Relaxed crystal structures

Bi4As3Se (Pm), relaxed in r2SCAN+rVV10:
{"group": "Pm", "cell": {"a": 7.433, "b": 4.116, "c": 7.583, "beta": 107.42}, "sites": [["Bi", "1a", 0, 0, 0], ["Bi", "1a", 0.4833, 0, 0.4837], ["Bi", "1b", 0.0049, 0.5, 0.5122], ["Bi", "1b", 0.4978, 0.5, 0.0174], ["As", "1a", 0.2074, 0, 0.7438], ["As", "1a", 0.7057, 0, 0.2431], ["As", "1b", 0.2114, 0.5, 0.2457], ["Se", "1b", 0.7021, 0.5, 0.7435]]}

BiTaSe2 (P-6m2), relaxed in r2SCAN+rVV10:
{"group": "P-6m2", "cell": {"a": 3.467, "c": 9.186}, "sites": [["Bi", "1a", 0, 0, 0], ["Ta", "1d", "1/3", "2/3", 0.5], ["Se", "2g", 0, 0, 0.3216]]}

CsY3Bi2Se2 (R-3m), relaxed in r2SCAN+rVV10:
{"group": "R-3m", "cell": {"a": 4.345, "c": 46.802}, "sites": [["Cs", "3a", 0, 0, 0], ["Y", "3b", 0, 0, 0.5], ["Y", "6c", 0, 0, 0.2469], ["Bi", "6c", 0, 0, 0.1269], ["Se", "6c", 0, 0, 0.3884]]}

K2Y5Bi4Se2 (R-3m), relaxed in r2SCAN+rVV10:
{"group": "R-3m", "cell": {"a": 4.375, "c": 78.836}, "sites": [["K", "6c", 0, 0, 0.1392], ["Y", "3a", 0, 0, 0], ["Y", "6c", 0, 0, 0.3799], ["Y", "6c", 0, 0, 0.2396], ["Bi", "6c", 0, 0, 0.3099], ["Bi", "6c", 0, 0, 0.0702], ["Se", "6c", 0, 0, 0.4462]]}

Na2Y5Bi4Se2 (R-3m), relaxed in r2SCAN+rVV10:
{"group": "R-3m", "cell": {"a": 4.34, "c": 74.554}, "sites": [["Na", "6c", 0, 0, 0.1424], ["Y", "3a", 0, 0, 0], ["Y", "6c", 0, 0, 0.3829], ["Y", "6c", 0, 0, 0.2337], ["Bi", "6c", 0, 0, 0.3084], ["Bi", "6c", 0, 0, 0.0748], ["Se", "6c", 0, 0, 0.4537]]}

Na2Ca2Y3Bi4Se2 (R-3m), no spin, relaxed in r2SCAN+rVV10:
{"group": "R-3m", "cell": {"a": 4.426, "c": 68.056}, "sites": [["Na", "6c", 0, 0, 0.15], ["Y", "3a", 0, 0, 0], ["Y", "6c", 0, 0, 0.3878], ["Ca", "6c", 0, 0, 0.2234], ["Bi", "6c", 0, 0, 0.3065], ["Bi", "6c", 0, 0, 0.0806], ["Se", "6c", 0, 0, 0.4671]]}

K2NaY5Bi4Se2 (R-3m), relaxed in r2SCAN+rVV10:
{"group": "R-3m", "cell": {"a": 4.366, "c": 87.608}, "sites": [["K", "6c", 0, 0, 0.1255], ["Na", "3b", 0, 0, 0.5], ["Y", "3a", 0, 0, 0], ["Y", "6c", 0, 0, 0.2913], ["Y", "6c", 0, 0, 0.4178], ["Bi", "6c", 0, 0, 0.3544], ["Bi", "6c", 0, 0, 0.0633], ["Se", "6c", 0, 0, 0.2316]]}

K3Y5Bi4Se2 (R-3m), relaxed in r2SCAN+rVV10:
{"group": "R-3m", "cell": {"a": 4.384, "c": 90.799}, "sites": [["K", "6c", 0, 0, 0.1205], ["K", "3b", 0, 0, 0.5], ["Y", "3a", 0, 0, 0], ["Y", "6c", 0, 0, 0.293], ["Y", "6c", 0, 0, 0.4145], ["Bi", "6c", 0, 0, 0.3536], ["Bi", "6c", 0, 0, 0.0608], ["Se", "6c", 0, 0, 0.2355]]}

K4Y5Bi4Se2 (P-3m1), no spin, relaxed in r2SCAN+rVV10:
{"group": "P-3m1", "cell": {"a": 4.391, "c": 34.213}, "sites": [["Y", "1a", 0, 0, 0], ["Bi", "2d", "1/3", "2/3", 0.0537], ["Y", "2d", "1/3", "2/3", 0.893], ["Bi", "2c", 0, 0, 0.1612], ["Y", "2d", "1/3", "2/3", 0.215], ["Se", "2d", "1/3", "2/3", 0.7408], ["K", "2c", 0, 0, 0.3191], ["K", "2d", "1/3", "2/3", 0.4408]]}

K3Y2Zr4Co4Bi5Se2 (R3m), relaxed in r2SCAN+rVV10:
{"group": "R3m", "cell": {"a": 4.343, "c": 100.702}, "sites": [["Se", "3a", 0, 0, 0], ["Y", "3a", 0, 0, 0.6814], ["Bi", "3a", 0, 0, 0.3672], ["Zr", "3a", 0, 0, 0.0517], ["Bi", "3a", 0, 0, 0.7361], ["Zr", "3a", 0, 0, 0.4205], ["Bi", "3a", 0, 0, 0.105], ["Zr", "3a", 0, 0, 0.7894], ["Bi", "3a", 0, 0, 0.4738], ["Zr", "3a", 0, 0, 0.1585], ["Bi", "3a", 0, 0, 0.8423], ["Y", "3a", 0, 0, 0.5275], ["Se", "3a", 0, 0, 0.2089], ["K", "3a", 0, 0, 0.8966], ["K", "3a", 0, 0, 0.6045], ["K", "3a", 0, 0, 0.313], ["Co", "3a", 0, 0, 0.7098], ["Co", "3a", 0, 0, 0.0786], ["Co", "3a", 0, 0, 0.4475], ["Co", "3a", 0, 0, 0.8159]]}

K3Y2Sc4Ni4Bi5Se2 (R3m), relaxed in r2SCAN+rVV10:
{"group": "R3m", "cell": {"a": 4.36, "c": 100.69}, "sites": [["Se", "3a", 0, 0, 0], ["Y", "3a", 0, 0, 0.6811], ["Bi", "3a", 0, 0, 0.3672], ["Sc", "3a", 0, 0, 0.0518], ["Bi", "3a", 0, 0, 0.7362], ["Sc", "3a", 0, 0, 0.4207], ["Bi", "3a", 0, 0, 0.105], ["Sc", "3a", 0, 0, 0.7895], ["Bi", "3a", 0, 0, 0.4739], ["Sc", "3a", 0, 0, 0.1589], ["Bi", "3a", 0, 0, 0.8422], ["Y", "3a", 0, 0, 0.5273], ["Se", "3a", 0, 0, 0.2088], ["K", "3a", 0, 0, 0.8964], ["K", "3a", 0, 0, 0.6044], ["K", "3a", 0, 0, 0.3121], ["Ni", "3a", 0, 0, 0.7095], ["Ni", "3a", 0, 0, 0.0784], ["Ni", "3a", 0, 0, 0.4473], ["Ni", "3a", 0, 0, 0.8157]]}

Rb3Y6Ni4Bi5Se2 (R3m), relaxed in r2SCAN:
{"group": "R3m", "cell": {"a": 4.519, "c": 105.392}, "sites": [["Se", "3a", 0, 0, 0], ["Y", "3a", 0, 0, 0.6798], ["Bi", "3a", 0, 0, 0.3646], ["Y", "3a", 0, 0, 0.0491], ["Bi", "3a", 0, 0, 0.7334], ["Y", "3a", 0, 0, 0.418], ["Bi", "3a", 0, 0, 0.1024], ["Y", "3a", 0, 0, 0.7869], ["Bi", "3a", 0, 0, 0.4714], ["Y", "3a", 0, 0, 0.1563], ["Bi", "3a", 0, 0, 0.8397], ["Y", "3a", 0, 0, 0.5235], ["Se", "3a", 0, 0, 0.2038], ["Rb", "3a", 0, 0, 0.892], ["Rb", "3a", 0, 0, 0.6018], ["Rb", "3a", 0, 0, 0.3115], ["Ni", "3a", 0, 0, 0.7062], ["Ni", "3a", 0, 0, 0.0756], ["Ni", "3a", 0, 0, 0.4446], ["Ni", "3a", 0, 0, 0.8131]]}

K3SrY2Sc6Ni6Bi7Se3 (R3m), relaxed in r2SCAN:
{"group": "R3m", "cell": {"a": 4.39, "c": 133.945}, "sites": [["Se", "3a", 0, 0, 0], ["Y", "3a", 0, 0, 0.6774], ["Bi", "3a", 0, 0, 0.3588], ["Sc", "3a", 0, 0, 0.0389], ["Bi", "3a", 0, 0, 0.7189], ["Sc", "3a", 0, 0, 0.399], ["Bi", "3a", 0, 0, 0.079], ["Sc", "3a", 0, 0, 0.7591], ["Bi", "3a", 0, 0, 0.4391], ["Sc", "3a", 0, 0, 0.1192], ["Bi", "3a", 0, 0, 0.7992], ["Sc", "3a", 0, 0, 0.4793], ["Bi", "3a", 0, 0, 0.1593], ["Sc", "3a", 0, 0, 0.8397], ["Bi", "3a", 0, 0, 0.519], ["Y", "3a", 0, 0, 0.1993], ["Se", "3a", 0, 0, 0.8775], ["Sr", "3a", 0, 0, 0.5597], ["Se", "3a", 0, 0, 0.2383], ["K", "3a", 0, 0, 0.9195], ["K", "3a", 0, 0, 0.6193], ["K", "3a", 0, 0, 0.3172], ["Ni", "3a", 0, 0, 0.6988], ["Ni", "3a", 0, 0, 0.0589], ["Ni", "3a", 0, 0, 0.419], ["Ni", "3a", 0, 0, 0.7791], ["Ni", "3a", 0, 0, 0.1392], ["Ni", "3a", 0, 0, 0.499]]}

K3SrY2Sc6Ni6Bi7Se3 (R3m), relaxed in r2SCAN+rVV10:
{"group": "R3m", "cell": {"a": 4.358, "c": 133.159}, "sites": [["Se", "3a", 0, 0, 0], ["Y", "3a", 0, 0, 0.6776], ["Bi", "3a", 0, 0, 0.359], ["Sc", "3a", 0, 0, 0.0392], ["Bi", "3a", 0, 0, 0.7192], ["Sc", "3a", 0, 0, 0.3994], ["Bi", "3a", 0, 0, 0.0794], ["Sc", "3a", 0, 0, 0.7596], ["Bi", "3a", 0, 0, 0.4396], ["Sc", "3a", 0, 0, 0.1198], ["Bi", "3a", 0, 0, 0.7998], ["Sc", "3a", 0, 0, 0.48], ["Bi", "3a", 0, 0, 0.1601], ["Sc", "3a", 0, 0, 0.841], ["Bi", "3a", 0, 0, 0.5197], ["Sr", "3a", 0, 0, 0.2019], ["Se", "3a", 0, 0, 0.8831], ["Y", "3a", 0, 0, 0.5616], ["Se", "3a", 0, 0, 0.2395], ["K", "3a", 0, 0, 0.922], ["K", "3a", 0, 0, 0.6196], ["K", "3a", 0, 0, 0.3172], ["Ni", "3a", 0, 0, 0.699], ["Ni", "3a", 0, 0, 0.0592], ["Ni", "3a", 0, 0, 0.4195], ["Ni", "3a", 0, 0, 0.7797], ["Ni", "3a", 0, 0, 0.1399], ["Ni", "3a", 0, 0, 0.4997]]}

K3CaY3Sc6Ni6Bi8Se3 (P3m1), relaxed in r2SCAN:
{"group": "P3m1", "cell": {"a": 4.376, "c": 48.064}, "sites": [["Se", "1a", 0, 0, 0], ["Y", "1b", "1/3", "2/3", 0.0302], ["Bi", "1c", "2/3", "1/3", 0.0712], ["Sc", "1a", 0, 0, 0.1089], ["Bi", "1b", "1/3", "2/3", 0.146], ["Sc", "1c", "2/3", "1/3", 0.1836], ["Bi", "1a", 0, 0, 0.2208], ["Sc", "1b", "1/3", "2/3", 0.2583], ["Bi", "1c", "2/3", "1/3", 0.2956], ["Sc", "1a", 0, 0, 0.3331], ["Bi", "1b", "1/3", "2/3", 0.3703], ["Sc", "1c", "2/3", "1/3", 0.4079], ["Bi", "1a", 0, 0, 0.4451], ["Sc", "1b", "1/3", "2/3", 0.4842], ["Bi", "1c", "2/3", "1/3", 0.5186], ["Y", "1a", 0, 0, 0.5586], ["Bi", "1b", "1/3", "2/3", 0.5957], ["Ca", "1c", "2/3", "1/3", 0.6341], ["Se", "1a", 0, 0, 0.6724], ["Y", "1b", "1/3", "2/3", 0.7052], ["Se", "1c", "2/3", "1/3", 0.7362], ["K", "1a", 0, 0, 0.7809], ["K", "1b", "1/3", "2/3", 0.8679], ["K", "1c", "2/3", "1/3", 0.9551], ["Ni", "1b", "1/3", "2/3", 0.0899], ["Ni", "1a", 0, 0, 0.1647], ["Ni", "1c", "2/3", "1/3", 0.2395], ["Ni", "1b", "1/3", "2/3", 0.3142], ["Ni", "1a", 0, 0, 0.389], ["Ni", "1c", "2/3", "1/3", 0.4629]]}

K3CaY3Sc6Ni6Bi8Se3 (P3m1), relaxed in r2SCAN+rVV10:
{"group": "P3m1", "cell": {"a": 4.356, "c": 47.807}, "sites": [["Se", "1a", 0, 0, 0], ["Y", "1b", "1/3", "2/3", 0.0304], ["Bi", "1c", "2/3", "1/3", 0.0715], ["Sc", "1a", 0, 0, 0.1092], ["Bi", "1b", "1/3", "2/3", 0.1464], ["Sc", "1c", "2/3", "1/3", 0.184], ["Bi", "1a", 0, 0, 0.2213], ["Sc", "1b", "1/3", "2/3", 0.2589], ["Bi", "1c", "2/3", "1/3", 0.2962], ["Sc", "1a", 0, 0, 0.3338], ["Bi", "1b", "1/3", "2/3", 0.3711], ["Sc", "1c", "2/3", "1/3", 0.4087], ["Bi", "1a", 0, 0, 0.4461], ["Sc", "1b", "1/3", "2/3", 0.4852], ["Bi", "1c", "2/3", "1/3", 0.5197], ["Y", "1a", 0, 0, 0.5597], ["Bi", "1b", "1/3", "2/3", 0.5969], ["Ca", "1c", "2/3", "1/3", 0.6354], ["Se", "1a", 0, 0, 0.6734], ["Y", "1b", "1/3", "2/3", 0.7062], ["Se", "1c", "2/3", "1/3", 0.7375], ["K", "1a", 0, 0, 0.7819], ["K", "1b", "1/3", "2/3", 0.8686], ["K", "1c", "2/3", "1/3", 0.9552], ["Ni", "1b", "1/3", "2/3", 0.0902], ["Ni", "1a", 0, 0, 0.1651], ["Ni", "1c", "2/3", "1/3", 0.24], ["Ni", "1b", "1/3", "2/3", 0.3149], ["Ni", "1a", 0, 0, 0.3899], ["Ni", "1c", "2/3", "1/3", 0.4639]]}

K3CaY3Sc6Ni6Bi8Se3 (P3m1), relaxed in r2SCAN+rVV10:
{"group": "P3m1", "cell": {"a": 4.425, "c": 45.222}, "sites": [["Se", "1a", 0, 0, 0], ["Y", "1b", "1/3", "2/3", 0.0308], ["Bi", "1c", "2/3", "1/3", 0.074], ["Ni", "1b", "1/3", "2/3", 0.0933], ["Sc", "1a", 0, 0, 0.1131], ["Bi", "1b", "1/3", "2/3", 0.1525], ["Ni", "1a", 0, 0, 0.1707], ["Sc", "1c", "2/3", "1/3", 0.1929], ["Bi", "1a", 0, 0, 0.2296], ["Y", "1b", "1/3", "2/3", 0.2698], ["Bi", "1c", "2/3", "1/3", 0.3101], ["Y", "1a", 0, 0, 0.3506], ["Se", "1b", "1/3", "2/3", 0.3836], ["Ca", "1c", "2/3", "1/3", 0.4269], ["Se", "1a", 0, 0, 0.4559], ["K", "1b", "1/3", "2/3", 0.5004], ["Bi", "1c", "2/3", "1/3", 0.5611], ["Ni", "1b", "1/3", "2/3", 0.5785], ["Sc", "1a", 0, 0, 0.5949], ["Sc", "1b", "1/3", "2/3", 0.6364], ["Ni", "1a", 0, 0, 0.6519], ["Bi", "1c", "2/3", "1/3", 0.6704], ["K", "1a", 0, 0, 0.7278], ["Bi", "1b", "1/3", "2/3", 0.7855], ["Ni", "1a", 0, 0, 0.8036], ["Sc", "1c", "2/3", "1/3", 0.8195], ["Sc", "1a", 0, 0, 0.8612], ["Ni", "1c", "2/3", "1/3", 0.8769], ["Bi", "1b", "1/3", "2/3", 0.8951], ["K", "1c", "2/3", "1/3", 0.9528]]}
